Relaxed crystal structures

NaBrO2 (C2/c), relaxed in r2SCAN:
{"group": "C2/c", "cell": {"a": 6.626, "b": 6.507, "c": 6.6, "beta": 119.3}, "sites": [["Na", "4e", 0, 0.6242, 0.25], ["Br", "4e", 0, 0.1411, 0.25], ["O", "8f", 0.1474, 0.304, 0.1591]]}

BaBr2O4 (C2/m), relaxed in r2SCAN:
{"group": "C2/m", "cell": {"a": 6.457, "b": 6.753, "c": 6.517, "beta": 115.14}, "sites": [["Ba", "2a", 0, 0, 0], ["Br", "4i", 0.6791, 0, 0.3425], ["O", "8j", 0.7788, 0.2, 0.2441]]}

ZnBr2O4 (I-42d), relaxed in r2SCAN:
{"group": "I-42d", "cell": {"a": 6.218, "c": 12.312}, "sites": [["Zn", "4a", 0, 0, 0], ["Br", "8d", 0.4007, 0.25, 0.125], ["O", "16e", 0.2349, 0.0277, 0.1033]]}

MgBr2O4 (P21/c), relaxed in r2SCAN:
{"group": "P2_1/c", "cell": {"a": 3.373, "b": 8.129, "c": 8.955, "beta": 107.27}, "sites": [["Mg", "2a", 0, 0, 0], ["Br", "4e", 0.5881, 0.2912, 0.191], ["O", "4e", 0.5934, 0.086, 0.1312], ["O", "4e", 0.9181, 0.2863, 0.3779]]}

SrBr2O4 (Fddd), relaxed in r2SCAN:
{"group": "Fddd", "origin": 1, "cell": {"a": 12.914, "b": 6.801, "c": 10.64}, "sites": [["Sr", "8a", 0, 0, 0], ["Br", "16g", 0, 0, 0.3308], ["O", "32h", 0.1036, -0.0049, 0.2272]]}

PbBr2O4 (Fddd), relaxed in r2SCAN:
{"group": "Fddd", "origin": 1, "cell": {"a": 12.967, "b": 6.783, "c": 10.781}, "sites": [["Pb", "8a", 0, 0, 0], ["Br", "16g", 0, 0, 0.3313], ["O", "32h", 0.1042, -0.0092, 0.23]]}

CaBr2O4 (C2/m), relaxed in r2SCAN:
{"group": "C2/m", "cell": {"a": 6.005, "b": 6.064, "c": 6.843, "beta": 116.38}, "sites": [["Ca", "2a", 0, 0, 0], ["Br", "4i", 0.6657, 0, 0.2997], ["O", "8j", 0.7922, 0.219, 0.2177]]}

CaBr2O4 (Fddd), relaxed in r2SCAN:
{"group": "Fddd", "origin": 1, "cell": {"a": 12.28, "b": 6.687, "c": 10.628}, "sites": [["Ca", "8a", 0, 0, 0], ["Br", "16g", 0, 0, 0.3286], ["O", "32h", 0.1082, 0.0036, 0.2234]]}
